Relaxed structures: Pnma BiCuS2(001) on P21/c Ba2TiO4(001)

2 cells of BiCuS2(001) on 1 of Ba2TiO4(001), with [100] along [100]; the film is strained by −1.4% and −1.7% in the plane and +1.8% along its normal. The learned potential PET-MAD placed the film on the substrate, for up to three pairs of terminations. DFT then relaxed up to 6 Å on each side of the interface, with the rest of the substrate held and the rest of the film rigid, and the same atoms of each slab alone.

The interface (16 Ba, 16 Bi, 16 Cu, 32 O, 32 S and 8 Ti atoms), relaxed in r2SCAN+rVV10:
120
Lattice="6.0955 0 0 0 7.6536 0 0 0 64" pbc="T T F"
Ba 0.071 3.525 7.429
O 4.514 1.701 7.837
O 1.508 1.336 7.949
O 2.599 3.996 8.447
O 5.449 5.918 8.514
Ti 2.957 2.198 8.569
Ba 2.853 6.546 8.64
Ba 5.88 1.068 10.105
O 0.004 3.618 10.11
Ti 5.776 5.392 10.197
O 3.131 1.499 10.266
O 1.185 6.275 10.765
O 4.338 5.856 11.227
Ba 2.499 3.822 11.492
Ba 2.732 0.004 12.565
O 0.939 2.032 12.687
O 4.091 2.486 13.191
Ti 5.623 1.687 13.778
Ba 5.456 5.032 13.852
O 2.043 5.209 13.873
O 5.345 7.57 13.934
O 2.628 0.083 15.355
O 5.93 2.444 15.416
Ba 2.517 2.622 15.437
Ti 2.35 5.966 15.511
O 3.882 5.168 16.098
O 0.938 5.622 16.602
Ba 5.24 7.65 16.724
Ba 5.467 3.823 17.804
O 3.674 1.795 17.926
O 0.73 1.341 18.43
Ti 2.262 2.139 19.017
O 4.778 6.271 19.112
Ba 2.096 6.448 19.091
O 1.984 3.91 19.173
O 5.362 3.744 20.594
Ba 5.252 1.205 20.676
O 2.569 1.383 20.655
Ti 5.085 5.514 20.75
O 0.521 6.312 21.337
O 3.673 5.859 21.842
Ba 1.88 3.83 21.963
Ba 2.108 0.015 23.05
O 0.3 2.05 23.187
O 3.456 2.482 23.752
Ti 4.994 1.619 24.271
Ba 4.856 4.938 24.286
O 1.389 5.309 24.326
O 4.713 7.497 24.358
O 2.057 0.143 25.941
O 5.369 2.157 25.942
Ba 1.864 2.718 25.949
Ti 1.766 6.012 25.972
O 3.315 5.21 26.354
O 0.362 5.523 27.059
Ba 4.676 7.458 27.063
Cu 0.73 5.479 28.952
S 2.915 1.811 29.173
S 2.954 5.671 29.33
Cu 0.789 1.771 29.899
S 6.09 3.81 30.348
S 6.026 7.413 30.258
Bi 3.584 3.711 30.917
Bi 3.549 7.568 31.011
Bi 0.773 5.656 32.737
Bi 0.795 1.842 32.854
S 4.394 1.83 33.343
S 4.362 5.655 33.273
Cu 3.677 3.732 34.381
Cu 3.677 7.559 34.381
S 1.412 3.755 34.528
S 1.412 7.582 34.528
S 4.459 3.755 36.525
S 4.459 7.581 36.525
Cu 0.63 3.73 36.67
Cu 0.63 7.556 36.67
S 1.325 1.819 37.76
S 1.325 5.646 37.76
Bi 3.843 1.853 38.263
Bi 3.843 5.68 38.263
Bi 0.533 3.718 40.111
Bi 0.533 7.544 40.111
S 3.052 3.757 40.611
S 3.052 7.584 40.611
Cu 3.754 1.848 41.7
Cu 3.754 5.675 41.7
S 6.018 1.822 41.849
S 6.018 5.649 41.849
S 2.97 1.824 43.842
S 2.97 5.651 43.842
Cu 0.706 1.842 43.99
Cu 0.706 5.668 43.99
S 0.007 3.753 45.081
S 0.007 7.58 45.081
Bi 3.585 3.721 45.576
Bi 3.585 7.548 45.576
Bi 0.8 1.856 47.425
Bi 0.8 5.683 47.425
S 4.375 1.82 47.925
S 4.375 5.647 47.925
Cu 3.677 3.732 49.017
Cu 3.677 7.559 49.017
S 1.412 3.755 49.164
S 1.412 7.582 49.164
S 4.459 3.755 51.161
S 4.459 7.581 51.161
Cu 0.63 3.73 51.306
Cu 0.63 7.556 51.306
S 1.297 1.823 52.41
S 1.297 5.65 52.41
Bi 3.815 1.841 52.859
Bi 3.815 5.668 52.859
Bi 0.544 3.746 54.891
Bi 0.544 7.573 54.891
S 3.069 3.74 55.36
S 3.069 7.567 55.36
Cu 4.048 1.826 55.919
Cu 4.048 5.653 55.919
S 0.039 1.831 56.633
S 0.039 5.658 56.633

The strained slab of Pnma BiCuS2(001) alone (16 Bi, 16 Cu and 32 S atoms), relaxed in r2SCAN+rVV10:
64
Lattice="6.0955 0 0 0 7.6536 0 0 0 40.96" pbc="T T F"
S 3.121 1.852 6.697
S 3.121 5.678 6.697
Cu 1.015 1.848 7.38
Cu 1.015 5.675 7.38
S 0.064 3.763 7.954
S 0.064 7.59 7.954
Bi 3.627 3.765 8.433
Bi 3.627 7.592 8.433
Bi 0.812 1.863 10.467
Bi 0.812 5.69 10.467
S 4.392 1.847 10.895
S 4.392 5.674 10.895
Cu 3.723 3.754 12.019
Cu 3.723 7.581 12.019
S 1.458 3.776 12.167
S 1.458 7.603 12.167
S 4.505 3.776 14.163
S 4.505 7.603 14.163
Cu 0.677 3.751 14.308
Cu 0.677 7.578 14.308
S 1.371 1.841 15.399
S 1.371 5.668 15.399
Bi 3.89 1.875 15.902
Bi 3.89 5.702 15.902
Bi 0.58 3.739 17.75
Bi 0.58 7.566 17.75
S 3.098 3.779 18.249
S 3.098 7.606 18.249
Cu 3.8 1.87 19.338
Cu 3.8 5.697 19.338
S 6.064 1.843 19.487
S 6.064 5.67 19.487
S 3.017 1.846 21.48
S 3.017 5.673 21.48
Cu 0.753 1.863 21.629
Cu 0.753 5.69 21.629
S 0.053 3.775 22.719
S 0.053 7.602 22.719
Bi 3.631 3.743 23.214
Bi 3.631 7.57 23.214
Bi 0.847 1.877 25.063
Bi 0.847 5.704 25.063
S 4.422 1.842 25.563
S 4.422 5.669 25.563
Cu 3.723 3.754 26.655
Cu 3.723 7.581 26.655
S 1.458 3.776 26.803
S 1.458 7.603 26.803
S 4.505 3.776 28.799
S 4.505 7.603 28.799
Cu 0.677 3.751 28.944
Cu 0.677 7.578 28.944
S 1.343 1.845 30.048
S 1.343 5.671 30.048
Bi 3.861 1.863 30.497
Bi 3.861 5.69 30.497
Bi 0.591 3.768 32.529
Bi 0.591 7.595 32.529
S 3.115 3.762 32.998
S 3.115 7.589 32.998
Cu 4.094 1.848 33.557
Cu 4.094 5.675 33.557
S 0.086 1.853 34.272
S 0.086 5.679 34.272
